Relaxed structures from a DFT study of the ligand transfer O* + SOCl2 → O-SOCl* + Cl*, which hands Cl to a top Si atom (originally bonded to 4 O) on amorphous SiO2 with 1.4 free OH per nm²

They can include metastable forms and reference structures, such as a clean host or a free molecule. Learned potentials proposed many of the starting structures, and made any amorphous part.

A slab (H8O58Si29), relaxed in r2SCAN+rVV10 with the first 34 atoms held:
95
Lattice="12.0481 0 0 -0.1842 12.0409 0 0 0 25" pbc="T T F"
H 6.495 8.504 6
H 1.397 2.37 6.221
H 5.891 4.253 6.189
H 11.44 11.547 6.235
O 0.269 11.591 6.618
O 0.771 2.226 6.933
O 8.161 3.645 7.092
H 10.633 4.226 7.212
Si 6.606 3.958 7.436
Si 6.571 8.685 7.449
Si 0.771 0.764 7.654
O 7.192 10.182 7.744
H 2.94 4.14 7.884
Si 9.444 3.98 8.027
O 5.941 2.668 8.148
O 7.549 7.546 8.092
O 5.076 8.57 8.086
O 2.237 0.405 8.21
O 6.488 5.182 8.481
O 9.145 0.083 8.704
O 11.695 0.874 8.784
O 9.067 5.368 8.81
O 3.884 10.753 8.875
O 9.703 2.679 8.951
Si 7.654 6.183 8.968
Si 7.948 10.878 9.001
Si 3.326 0.06 9.347
Si 10.2 1.178 9.301
Si 4.285 9.267 9.312
O 8.806 9.659 9.647
O 2.968 8.441 9.835
O 6.863 11.426 10.101
O 5.329 9.28 10.562
O 2.308 11.819 10.685
Si 2.979 4.293 9.356
O 3.065 5.886 9.526
Si 5.342 2.505 9.634
O 4.484 1.142 9.652
O 4.337 3.699 10.005
O 1.748 3.639 10.209
O 6.596 2.64 10.644
O 7.391 6.404 10.552
Si 2.863 7.042 10.606
O 10.462 1.074 10.869
O 1.408 6.805 11.283
Si 9.111 9.526 11.276
O 9.171 3.242 11.546
O 4.099 7.122 11.667
O 10.528 10.163 11.725
Si 7.07 11.621 11.682
Si 7.734 2.517 11.76
Si 1.37 3.32 11.767
O 9.016 7.995 11.783
O 8.113 0.937 11.866
Si 10.458 2.293 11.924
O 11.811 3.156 11.876
Si 7.741 7.005 12.012
Si 5.053 8.419 11.955
O 7.956 10.337 12.084
Si 2.03 0.292 12.163
O 2.093 1.931 12.231
O 6.458 7.871 12.525
O 0.316 11.906 12.499
O 5.792 11.918 12.645
O 1.783 4.628 12.679
Si 1.205 6.166 12.763
O 4.316 9.385 13.012
Si 11.336 10.755 13.01
O 8.071 5.893 13.142
O 7.212 2.977 13.19
O 10.219 1.581 13.333
O 2.828 11.635 13.254
O 11.742 6.12 13.352
O 0.221 9.546 13.558
O 1.946 7.296 13.699
Si 3.612 10.435 14.023
O 10.254 11.319 14.142
Si 9.331 0.517 14.226
Si 6.262 0.077 14.279
O 7.694 11.703 14.321
Si 1.202 8.578 14.417
Si 7.534 2.649 14.751
Si 8.259 5.687 14.763
O 2.472 9.557 14.867
O 4.857 11.166 14.866
O 6.254 1.574 14.983
Si 11.401 6.347 14.95
O 9.795 6.16 15.098
O 8.815 1.741 15.235
O 7.843 4.17 15.277
O 0.101 7.781 15.379
H 7.284 7.573 15.463
O 7.232 6.624 15.59
O 0.001 5.178 15.868
H 0.838 5.359 16.298

A slab (Cl2H8O59SSi29), relaxed in r2SCAN+rVV10 with the first 34 atoms held:
99
Lattice="12.0481 0 0 -0.1842 12.0409 0 0 0 25" pbc="T T F"
H 6.495 8.504 6
H 1.397 2.37 6.221
H 5.891 4.253 6.189
H 11.44 11.547 6.235
O 0.269 11.591 6.618
O 0.771 2.226 6.933
O 8.161 3.645 7.092
H 10.633 4.226 7.212
Si 6.606 3.958 7.436
Si 6.571 8.685 7.449
Si 0.771 0.764 7.654
O 7.192 10.182 7.744
H 2.94 4.14 7.884
Si 9.444 3.98 8.027
O 5.941 2.668 8.148
O 7.549 7.546 8.092
O 5.076 8.57 8.086
O 2.237 0.405 8.21
O 6.488 5.182 8.481
O 9.145 0.083 8.704
O 11.695 0.874 8.784
O 9.067 5.368 8.81
O 3.884 10.753 8.875
O 9.703 2.679 8.951
Si 7.654 6.183 8.968
Si 7.948 10.878 9.001
Si 3.326 0.06 9.347
Si 10.2 1.178 9.301
Si 4.285 9.267 9.312
O 8.806 9.659 9.647
O 2.968 8.441 9.835
O 6.863 11.426 10.101
O 5.329 9.28 10.562
O 2.308 11.819 10.685
Si 2.999 4.279 9.364
O 3.07 5.873 9.538
Si 5.357 2.493 9.628
O 4.485 1.139 9.656
O 4.364 3.693 10.017
O 1.775 3.606 10.214
O 6.679 2.59 10.546
O 7.376 6.415 10.545
Si 2.871 7.039 10.609
O 10.404 1.047 10.879
Si 9.169 9.515 11.246
O 1.42 6.794 11.297
O 10.647 10.061 11.573
O 9.187 3.202 11.701
O 4.11 7.12 11.664
Si 7.116 11.611 11.69
Si 7.708 2.537 11.766
Si 1.372 3.28 11.765
O 9.027 7.992 11.769
O 11.817 3.098 11.857
O 8.071 0.966 11.988
Si 10.475 2.216 11.996
Si 7.734 7.035 11.992
Si 5.05 8.427 11.955
O 8.075 10.382 12.08
Si 2.04 0.263 12.173
O 2.097 1.903 12.256
O 6.469 7.913 12.518
O 0.336 11.844 12.482
O 1.771 4.591 12.682
O 5.853 11.784 12.693
Si 1.206 6.131 12.765
Si 11.352 10.663 12.915
O 6.96 3.134 13.045
O 4.296 9.365 13.021
O 8.05 5.922 13.119
O 11.735 6.082 13.345
O 2.841 11.622 13.273
O 10.404 1.469 13.409
O 0.25 9.464 13.49
O 1.954 7.228 13.732
O 10.173 11.135 13.937
Si 3.615 10.415 14.044
Si 6.298 0.026 14.315
Si 9.423 0.456 14.343
Si 1.204 8.533 14.405
O 7.727 11.698 14.52
Si 7.325 2.765 14.58
Si 8.192 5.737 14.735
O 6.164 1.588 14.867
O 8.679 1.957 14.908
Si 11.365 6.319 14.931
O 2.462 9.524 14.872
O 4.863 11.132 14.9
O 9.76 6.108 15.089
O 7.629 4.256 15.212
O 0.08 7.741 15.364
H 7.398 7.694 15.463
O 7.24 6.753 15.561
O 10.363 0.596 15.931
O -0.069 5.135 15.876
H 0.825 5.266 16.198
S 10.633 2.05 16.271
Cl 0.387 1.837 17.222
Cl 9.473 2.466 17.894

A slab (Cl2H8O59SSi29), relaxed in r2SCAN+rVV10 with the first 34 atoms held:
99
Lattice="12.0481 0 0 -0.1842 12.0409 0 0 0 25" pbc="T T F"
H 6.495 8.504 6
H 1.397 2.37 6.221
H 5.891 4.253 6.189
H 11.44 11.547 6.235
O 0.269 11.591 6.618
O 0.771 2.226 6.933
O 8.161 3.645 7.092
H 10.633 4.226 7.212
Si 6.606 3.958 7.436
Si 6.571 8.685 7.449
Si 0.771 0.764 7.654
O 7.192 10.182 7.744
H 2.94 4.14 7.884
Si 9.444 3.98 8.027
O 5.941 2.668 8.148
O 7.549 7.546 8.092
O 5.076 8.57 8.086
O 2.237 0.405 8.21
O 6.488 5.182 8.481
O 9.145 0.083 8.704
O 11.695 0.874 8.784
O 9.067 5.368 8.81
O 3.884 10.753 8.875
O 9.703 2.679 8.951
Si 7.654 6.183 8.968
Si 7.948 10.878 9.001
Si 3.326 0.06 9.347
Si 10.2 1.178 9.301
Si 4.285 9.267 9.312
O 8.806 9.659 9.647
O 2.968 8.441 9.835
O 6.863 11.426 10.101
O 5.329 9.28 10.562
O 2.308 11.819 10.685
Si 2.984 4.276 9.366
O 3.053 5.87 9.54
Si 5.355 2.498 9.63
O 4.487 1.139 9.657
O 4.35 3.691 10.016
O 1.757 3.602 10.218
O 7.378 6.423 10.543
O 6.673 2.62 10.553
Si 2.866 7.039 10.612
O 10.4 1.038 10.88
Si 9.157 9.523 11.248
O 1.42 6.799 11.309
O 10.631 10.084 11.584
O 9.195 3.192 11.721
O 4.114 7.116 11.658
Si 7.104 11.62 11.689
Si 7.703 2.548 11.776
Si 1.367 3.275 11.773
O 9.026 8.002 11.772
O 11.818 3.057 11.897
O 8.056 0.974 11.972
Si 10.466 2.186 12.02
Si 7.737 7.036 11.991
Si 5.051 8.423 11.951
O 8.07 10.394 12.085
Si 2.048 0.272 12.168
O 2.119 1.907 12.258
O 6.471 7.915 12.52
O 0.334 11.867 12.459
O 1.757 4.589 12.682
O 5.827 11.797 12.675
Si 1.202 6.129 12.776
Si 11.383 10.667 12.897
O 4.296 9.364 13.015
O 6.97 3.138 13.063
O 8.056 5.923 13.111
O 11.727 6.104 13.346
O 2.828 11.615 13.277
O 10.377 1.406 13.419
O 0.301 9.482 13.455
O 1.959 7.224 13.738
Si 3.617 10.41 14.039
O 10.248 11.118 14.015
Si 6.275 0.045 14.298
Si 9.359 0.517 14.406
Si 1.221 8.531 14.396
O 7.702 11.695 14.475
Si 7.342 2.768 14.603
Si 8.181 5.748 14.732
O 6.157 1.594 14.866
O 8.682 1.968 14.948
Si 11.359 6.357 14.933
O 2.477 9.517 14.876
O 4.855 11.138 14.892
O 9.748 6.139 15.09
O 7.629 4.272 15.216
H 7.248 7.702 15.295
O 0.047 7.802 15.338
O 7.214 6.773 15.529
O 0.051 5.281 15.897
Cl 0.589 11.976 15.925
H 11.668 4.43 16.005
O 10.017 0.277 16.081
S 10.801 11.165 16.278
Cl 10.845 11.17 18.332

A slab (Cl2H8O59SSi29), relaxed in r2SCAN+rVV10 with the first 34 atoms held:
99
Lattice="12.0481 0 0 -0.1842 12.0409 0 0 0 25" pbc="T T F"
H 6.495 8.504 6
H 1.397 2.37 6.221
H 5.891 4.253 6.189
H 11.44 11.547 6.235
O 0.269 11.591 6.618
O 0.771 2.226 6.933
O 8.161 3.645 7.092
H 10.633 4.226 7.212
Si 6.606 3.958 7.436
Si 6.571 8.685 7.449
Si 0.771 0.764 7.654
O 7.192 10.182 7.744
H 2.94 4.14 7.884
Si 9.444 3.98 8.027
O 5.941 2.668 8.148
O 7.549 7.546 8.092
O 5.076 8.57 8.086
O 2.237 0.405 8.21
O 6.488 5.182 8.481
O 9.145 0.083 8.704
O 11.695 0.874 8.784
O 9.067 5.368 8.81
O 3.884 10.753 8.875
O 9.703 2.679 8.951
Si 7.654 6.183 8.968
Si 7.948 10.878 9.001
Si 3.326 0.06 9.347
Si 10.2 1.178 9.301
Si 4.285 9.267 9.312
O 8.806 9.659 9.647
O 2.968 8.441 9.835
O 6.863 11.426 10.101
O 5.329 9.28 10.562
O 2.308 11.819 10.685
Si 2.983 4.292 9.354
O 3.071 5.884 9.516
Si 5.343 2.503 9.634
O 4.483 1.142 9.652
O 4.337 3.696 10.008
O 1.747 3.639 10.204
O 6.597 2.635 10.642
O 7.397 6.399 10.554
Si 2.865 7.039 10.596
O 10.463 1.078 10.87
O 1.4 6.8 11.255
Si 9.109 9.522 11.277
O 9.166 3.243 11.549
O 4.092 7.117 11.663
O 10.525 10.165 11.723
Si 7.07 11.619 11.683
Si 7.73 2.514 11.762
Si 1.368 3.319 11.759
O 9.017 7.991 11.783
O 8.116 0.935 11.868
Si 10.455 2.298 11.923
O 11.809 3.162 11.877
Si 7.743 7.001 12.019
Si 5.052 8.412 11.954
O 7.954 10.334 12.083
Si 2.029 0.291 12.163
O 2.091 1.934 12.232
O 6.454 7.86 12.518
O 0.312 11.911 12.495
O 5.79 11.916 12.644
O 1.779 4.634 12.671
Si 1.187 6.172 12.734
O 4.307 9.379 13.006
Si 11.331 10.76 13.007
O 8.079 5.882 13.144
O 7.196 2.97 13.189
O 10.222 1.596 13.339
O 11.726 6.128 13.32
O 2.822 11.633 13.255
O 0.216 9.555 13.561
O 1.935 7.304 13.669
Si 3.61 10.429 14.02
O 10.253 11.331 14.137
Si 9.324 0.523 14.221
Si 6.26 0.069 14.279
O 7.694 11.71 14.315
Si 1.193 8.58 14.414
O 4.771 6.102 14.684
Si 7.517 2.65 14.751
Si 8.276 5.696 14.767
Si 11.422 6.332 14.931
O 2.467 9.55 14.862
O 4.851 11.163 14.863
O 6.248 1.565 14.986
O 9.834 6.067 15.124
O 8.81 1.751 15.232
O 7.823 4.173 15.272
S 3.597 5.552 15.327
H 6.459 6.75 15.432
O 0.092 7.767 15.357
O 7.411 6.777 15.588
O 0.197 5.233 15.806
H 11.829 4.378 15.938
Cl 4.216 3.823 16.323
Cl 3.206 6.756 16.98

A slab (Cl2H8O59SSi29), relaxed in r2SCAN+rVV10 with the first 34 atoms held:
99
Lattice="12.0481 0 0 -0.1842 12.0409 0 0 0 25" pbc="T T F"
H 6.495 8.504 6
H 1.397 2.37 6.221
H 5.891 4.253 6.189
H 11.44 11.547 6.235
O 0.269 11.591 6.618
O 0.771 2.226 6.933
O 8.161 3.645 7.092
H 10.633 4.226 7.212
Si 6.606 3.958 7.436
Si 6.571 8.685 7.449
Si 0.771 0.764 7.654
O 7.192 10.182 7.744
H 2.94 4.14 7.884
Si 9.444 3.98 8.027
O 5.941 2.668 8.148
O 7.549 7.546 8.092
O 5.076 8.57 8.086
O 2.237 0.405 8.21
O 6.488 5.182 8.481
O 9.145 0.083 8.704
O 11.695 0.874 8.784
O 9.067 5.368 8.81
O 3.884 10.753 8.875
O 9.703 2.679 8.951
Si 7.654 6.183 8.968
Si 7.948 10.878 9.001
Si 3.326 0.06 9.347
Si 10.2 1.178 9.301
Si 4.285 9.267 9.312
O 8.806 9.659 9.647
O 2.968 8.441 9.835
O 6.863 11.426 10.101
O 5.329 9.28 10.562
O 2.308 11.819 10.685
Si 3.03 4.292 9.379
O 4.46 1.151 9.64
Si 5.363 2.47 9.625
O 2.988 5.877 9.628
O 4.425 3.72 10.014
O 1.823 3.582 10.206
O 6.7 2.347 10.533
O 7.335 6.412 10.537
Si 2.817 7.073 10.677
O 10.402 1.077 10.879
Si 9.129 9.453 11.261
O 1.393 6.934 11.458
O 9.111 3.208 11.594
O 11.78 3.249 11.697
O 4.075 7.133 11.707
O 10.581 10.033 11.654
Si 7.072 11.545 11.699
Si 7.697 2.46 11.769
Si 1.357 3.359 11.756
O 8.98 7.928 11.779
Si 10.479 2.337 11.9
Si 5.028 8.437 11.948
Si 7.658 6.996 12.014
O 7.995 10.296 12.073
Si 2.007 0.305 12.152
O 8.172 0.864 12.163
O 1.983 1.939 12.247
O 6.432 7.928 12.524
O 0.334 11.794 12.477
O 1.795 4.678 12.645
O 5.768 11.836 12.601
Si 1.122 6.176 12.886
O 4.246 9.434 12.92
O 6.879 3.01 13.001
Si 11.267 10.721 12.97
O 7.824 5.84 13.119
O 2.883 11.754 13.222
O 10.375 1.664 13.343
O 11.668 5.851 13.408
O 0.047 9.521 13.72
Si 9.14 0.591 13.912
Si 3.628 10.51 13.942
O 10.052 11.369 13.855
O 1.643 7.308 13.971
Si 6.026 12.03 14.259
H 11.345 2.7 14.391
O 7.609 11.66 14.384
Si 1.213 8.769 14.548
Si 7.137 2.646 14.576
O 11.903 3.467 14.616
O 9.596 4.793 14.625
Si 11.19 4.905 14.667
Si 8.089 5.369 14.668
O 5.992 1.506 14.847
O 8.555 1.893 14.805
O 2.513 9.694 14.784
O 4.852 11.084 14.862
O 7.141 4.132 15.206
O 7.84 6.56 15.711
H 8.531 7.207 15.898
O 0.605 8.545 16.089
Cl 9.812 9.091 16.199
Cl 11.737 5.738 16.436
O 0.006 10.904 16.513
S 11.807 9.558 16.963

A slab (Cl2H8O59SSi29), relaxed in r2SCAN+rVV10 with the first 34 atoms held:
99
Lattice="12.0481 0 0 -0.1842 12.0409 0 0 0 25" pbc="T T F"
H 6.495 8.504 6
H 1.397 2.37 6.221
H 5.891 4.253 6.189
H 11.44 11.547 6.235
O 0.269 11.591 6.618
O 0.771 2.226 6.933
O 8.161 3.645 7.092
H 10.633 4.226 7.212
Si 6.606 3.958 7.436
Si 6.571 8.685 7.449
Si 0.771 0.764 7.654
O 7.192 10.182 7.744
H 2.94 4.14 7.884
Si 9.444 3.98 8.027
O 5.941 2.668 8.148
O 7.549 7.546 8.092
O 5.076 8.57 8.086
O 2.237 0.405 8.21
O 6.488 5.182 8.481
O 9.145 0.083 8.704
O 11.695 0.874 8.784
O 9.067 5.368 8.81
O 3.884 10.753 8.875
O 9.703 2.679 8.951
Si 7.654 6.183 8.968
Si 7.948 10.878 9.001
Si 3.326 0.06 9.347
Si 10.2 1.178 9.301
Si 4.285 9.267 9.312
O 8.806 9.659 9.647
O 2.968 8.441 9.835
O 6.863 11.426 10.101
O 5.329 9.28 10.562
O 2.308 11.819 10.685
Si 3.025 4.29 9.379
O 4.461 1.151 9.64
Si 5.362 2.472 9.626
O 2.982 5.875 9.628
O 4.421 3.72 10.014
O 1.82 3.577 10.207
O 6.692 2.356 10.548
O 7.325 6.42 10.532
Si 2.817 7.072 10.676
O 10.404 1.072 10.879
Si 9.132 9.452 11.26
O 1.396 6.935 11.46
O 9.115 3.199 11.597
O 11.779 3.241 11.711
O 4.078 7.13 11.704
O 10.585 10.025 11.658
Si 7.072 11.543 11.699
Si 7.699 2.455 11.777
Si 1.356 3.355 11.758
O 8.979 7.925 11.775
Si 10.48 2.324 11.909
Si 5.025 8.439 11.947
Si 7.65 7.005 12.005
O 7.999 10.295 12.071
Si 2.008 0.299 12.156
O 8.17 0.86 12.165
O 1.979 1.932 12.25
O 6.43 7.937 12.524
O 0.34 11.777 12.489
O 1.797 4.675 12.644
O 5.769 11.831 12.603
Si 1.125 6.174 12.887
O 4.243 9.436 12.914
O 6.902 3.006 13.025
Si 11.272 10.703 12.98
O 7.796 5.833 13.095
O 2.889 11.756 13.225
O 10.378 1.642 13.349
O 11.665 5.845 13.391
O 0.033 9.498 13.74
Si 9.148 0.571 13.926
Si 3.625 10.505 13.943
O 10.05 11.34 13.87
O 1.642 7.295 13.98
Si 6.028 12.017 14.261
H 11.394 2.695 14.429
O 7.611 11.645 14.384
O 9.583 4.694 14.513
Si 7.155 2.624 14.596
O 11.934 3.479 14.631
Si 11.167 4.893 14.634
Si 8.102 5.33 14.611
Si 1.212 8.755 14.576
O 8.568 1.866 14.832
O 2.513 9.683 14.776
O 6 1.492 14.856
O 4.853 11.073 14.863
O 7.163 4.117 15.23
O 7.98 6.631 15.554
O 0.63 8.556 16.111
Cl 11.564 5.783 16.415
H 7.973 6.524 16.507
Cl 0.008 11.304 16.649
S 11.367 9.249 16.734
O 11.353 8.876 18.117

A slab (Cl2H8O59SSi29), relaxed in r2SCAN+rVV10 with the first 34 atoms held:
99
Lattice="12.0481 0 0 -0.1842 12.0409 0 0 0 25" pbc="T T F"
H 6.495 8.504 6
H 1.397 2.37 6.221
H 5.891 4.253 6.189
H 11.44 11.547 6.235
O 0.269 11.591 6.618
O 0.771 2.226 6.933
O 8.161 3.645 7.092
H 10.633 4.226 7.212
Si 6.606 3.958 7.436
Si 6.571 8.685 7.449
Si 0.771 0.764 7.654
O 7.192 10.182 7.744
H 2.94 4.14 7.884
Si 9.444 3.98 8.027
O 5.941 2.668 8.148
O 7.549 7.546 8.092
O 5.076 8.57 8.086
O 2.237 0.405 8.21
O 6.488 5.182 8.481
O 9.145 0.083 8.704
O 11.695 0.874 8.784
O 9.067 5.368 8.81
O 3.884 10.753 8.875
O 9.703 2.679 8.951
Si 7.654 6.183 8.968
Si 7.948 10.878 9.001
Si 3.326 0.06 9.347
Si 10.2 1.178 9.301
Si 4.285 9.267 9.312
O 8.806 9.659 9.647
O 2.968 8.441 9.835
O 6.863 11.426 10.101
O 5.329 9.28 10.562
O 2.308 11.819 10.685
Si 3.031 4.292 9.378
O 4.46 1.151 9.64
Si 5.363 2.47 9.625
O 2.993 5.877 9.624
O 4.425 3.719 10.015
O 1.824 3.583 10.205
O 6.699 2.345 10.533
O 7.331 6.414 10.535
Si 2.816 7.071 10.674
O 10.401 1.078 10.879
Si 9.128 9.45 11.262
O 1.388 6.927 11.445
O 9.109 3.211 11.59
O 11.778 3.254 11.692
O 4.071 7.134 11.708
O 10.582 10.02 11.669
Si 7.072 11.547 11.699
Si 7.695 2.462 11.769
Si 1.354 3.362 11.754
O 8.975 7.926 11.779
Si 10.478 2.341 11.896
Si 5.023 8.438 11.949
Si 7.652 6.994 12.014
O 7.999 10.3 12.074
Si 2.005 0.306 12.15
O 8.172 0.866 12.164
O 1.975 1.939 12.246
O 6.427 7.93 12.524
O 0.333 11.79 12.478
O 1.795 4.68 12.643
O 5.768 11.837 12.601
Si 1.123 6.18 12.881
O 4.238 9.435 12.919
O 6.876 3.01 13.001
Si 11.265 10.72 12.978
O 7.813 5.833 13.112
O 2.881 11.76 13.224
O 10.373 1.668 13.339
O 11.673 5.859 13.415
O 0.045 9.547 13.769
Si 9.136 0.597 13.909
O 1.654 7.322 13.948
Si 3.627 10.514 13.942
O 10.056 11.378 13.866
Si 6.027 12.034 14.259
H 11.332 2.709 14.376
O 7.61 11.663 14.382
Si 7.136 2.652 14.577
O 11.898 3.468 14.609
O 9.596 4.798 14.615
Si 1.218 8.764 14.566
Si 11.19 4.911 14.673
Si 8.089 5.375 14.663
O 5.992 1.509 14.848
O 8.554 1.897 14.803
O 2.508 9.71 14.793
O 4.852 11.088 14.86
O 7.141 4.138 15.204
O 7.842 6.579 15.69
H 8.552 7.179 15.944
O 0.653 8.486 16.098
Cl 9.865 9.07 16.225
Cl 11.723 5.728 16.446
S 11.847 9.402 17.085
O 11.862 8.733 18.35

A slab (Cl2H8O59SSi29), relaxed in r2SCAN+rVV10 with the first 34 atoms held:
99
Lattice="12.0481 0 0 -0.1842 12.0409 0 0 0 25" pbc="T T F"
H 6.495 8.504 6
H 1.397 2.37 6.221
H 5.891 4.253 6.189
H 11.44 11.547 6.235
O 0.269 11.591 6.618
O 0.771 2.226 6.933
O 8.161 3.645 7.092
H 10.633 4.226 7.212
Si 6.606 3.958 7.436
Si 6.571 8.685 7.449
Si 0.771 0.764 7.654
O 7.192 10.182 7.744
H 2.94 4.14 7.884
Si 9.444 3.98 8.027
O 5.941 2.668 8.148
O 7.549 7.546 8.092
O 5.076 8.57 8.086
O 2.237 0.405 8.21
O 6.488 5.182 8.481
O 9.145 0.083 8.704
O 11.695 0.874 8.784
O 9.067 5.368 8.81
O 3.884 10.753 8.875
O 9.703 2.679 8.951
Si 7.654 6.183 8.968
Si 7.948 10.878 9.001
Si 3.326 0.06 9.347
Si 10.2 1.178 9.301
Si 4.285 9.267 9.312
O 8.806 9.659 9.647
O 2.968 8.441 9.835
O 6.863 11.426 10.101
O 5.329 9.28 10.562
O 2.308 11.819 10.685
Si 2.946 4.308 9.371
O 4.468 1.156 9.649
Si 5.323 2.518 9.627
O 2.955 5.895 9.603
O 4.322 3.721 9.991
O 1.725 3.653 10.236
O 7.324 6.412 10.533
O 6.572 2.631 10.639
Si 2.824 7.076 10.67
O 10.474 1.096 10.873
Si 9.128 9.476 11.289
O 1.404 6.948 11.446
O 9.128 3.249 11.54
Si 7.712 2.488 11.746
O 4.084 7.132 11.701
Si 7.102 11.597 11.673
O 8.134 0.919 11.835
Si 1.316 3.371 11.793
O 8.97 7.933 11.768
O 10.557 10.052 11.82
Si 10.428 2.323 11.925
O 11.758 3.216 11.873
Si 5.042 8.435 11.94
Si 7.656 6.988 12.006
O 7.99 10.321 12.08
Si 2.035 0.321 12.16
O 2.019 1.962 12.239
O 6.438 7.925 12.535
O 0.358 11.831 12.521
O 5.822 11.874 12.632
O 1.681 4.694 12.72
Si 1.074 6.225 12.869
O 4.279 9.449 12.908
O 7.789 5.808 13.102
Si 11.352 10.727 13.086
O 7.164 2.885 13.179
O 11.545 6.1 13.249
O 2.918 11.762 13.235
O 10.216 1.626 13.346
O 0.237 9.569 13.772
Si 3.715 10.537 13.942
O 1.683 7.293 13.973
Si 9.339 0.562 14.238
O 10.267 11.37 14.159
Si 6.309 0.007 14.259
O 7.738 11.7 14.306
Si 1.365 8.766 14.595
Si 7.953 5.407 14.694
Si 10.803 6.141 14.706
Si 7.36 2.555 14.758
O 9.561 5.133 14.79
O 2.663 9.691 14.843
O 4.956 11.088 14.858
O 6.154 1.461 14.981
Cl 10.005 8.03 14.97
O 8.734 1.78 15.217
O 7.265 4.059 15.325
H 7.627 7.452 15.516
O 7.325 6.55 15.64
O 11.835 5.774 15.883
O 0.852 8.423 16.145
H 0.242 6.493 16.332
Cl 0.163 11.105 16.874
S 1.111 9.291 17.497
O 0.267 8.678 18.48

A slab (Cl2H8O59SSi29), relaxed in r2SCAN+rVV10 with the first 34 atoms held:
99
Lattice="12.0481 0 0 -0.1842 12.0409 0 0 0 25" pbc="T T F"
H 6.495 8.504 6
H 1.397 2.37 6.221
H 5.891 4.253 6.189
H 11.44 11.547 6.235
O 0.269 11.591 6.618
O 0.771 2.226 6.933
O 8.161 3.645 7.092
H 10.633 4.226 7.212
Si 6.606 3.958 7.436
Si 6.571 8.685 7.449
Si 0.771 0.764 7.654
O 7.192 10.182 7.744
H 2.94 4.14 7.884
Si 9.444 3.98 8.027
O 5.941 2.668 8.148
O 7.549 7.546 8.092
O 5.076 8.57 8.086
O 2.237 0.405 8.21
O 6.488 5.182 8.481
O 9.145 0.083 8.704
O 11.695 0.874 8.784
O 9.067 5.368 8.81
O 3.884 10.753 8.875
O 9.703 2.679 8.951
Si 7.654 6.183 8.968
Si 7.948 10.878 9.001
Si 3.326 0.06 9.347
Si 10.2 1.178 9.301
Si 4.285 9.267 9.312
O 8.806 9.659 9.647
O 2.968 8.441 9.835
O 6.863 11.426 10.101
O 5.329 9.28 10.562
O 2.308 11.819 10.685
Si 2.946 4.309 9.37
O 4.469 1.155 9.649
Si 5.323 2.519 9.628
O 2.962 5.896 9.597
O 4.319 3.719 9.991
O 1.723 3.657 10.236
O 7.323 6.414 10.533
O 6.571 2.639 10.642
Si 2.825 7.074 10.667
O 10.48 1.101 10.873
Si 9.128 9.479 11.29
O 1.404 6.935 11.439
O 9.131 3.254 11.536
Si 7.716 2.491 11.743
O 4.084 7.132 11.699
Si 7.104 11.602 11.672
O 8.136 0.923 11.822
Si 1.321 3.373 11.794
O 8.968 7.936 11.769
O 10.555 10.056 11.826
Si 10.43 2.327 11.925
O 11.762 3.219 11.882
Si 5.039 8.436 11.94
Si 7.653 6.992 12.004
O 7.989 10.324 12.081
Si 2.037 0.322 12.159
O 2.023 1.963 12.236
O 6.437 7.929 12.536
O 0.36 11.833 12.523
O 5.825 11.88 12.631
O 1.7 4.691 12.722
Si 1.092 6.222 12.872
O 4.275 9.449 12.91
O 7.782 5.81 13.101
Si 11.351 10.733 13.092
O 7.176 2.882 13.182
O 2.923 11.767 13.233
O 10.207 1.634 13.347
O 11.566 6.075 13.258
O 0.233 9.579 13.785
Si 3.713 10.539 13.942
O 1.704 7.309 13.952
Si 9.344 0.567 14.248
O 10.274 11.38 14.169
Si 6.311 0.01 14.258
O 7.741 11.707 14.303
Si 1.365 8.764 14.594
Si 7.942 5.41 14.691
Si 10.808 6.126 14.699
Si 7.364 2.555 14.762
O 9.549 5.135 14.792
O 2.652 9.708 14.846
O 4.958 11.089 14.856
O 6.155 1.463 14.983
Cl 10.007 8.013 14.963
O 8.737 1.782 15.231
O 7.26 4.061 15.327
H 7.581 7.461 15.485
O 7.313 6.552 15.638
O 11.907 5.773 15.817
O 0.868 8.41 16.14
H 11.844 6.184 16.687
O 11.751 10.437 16.944
S 0.567 9.371 17.377
Cl 11.389 7.91 18.404
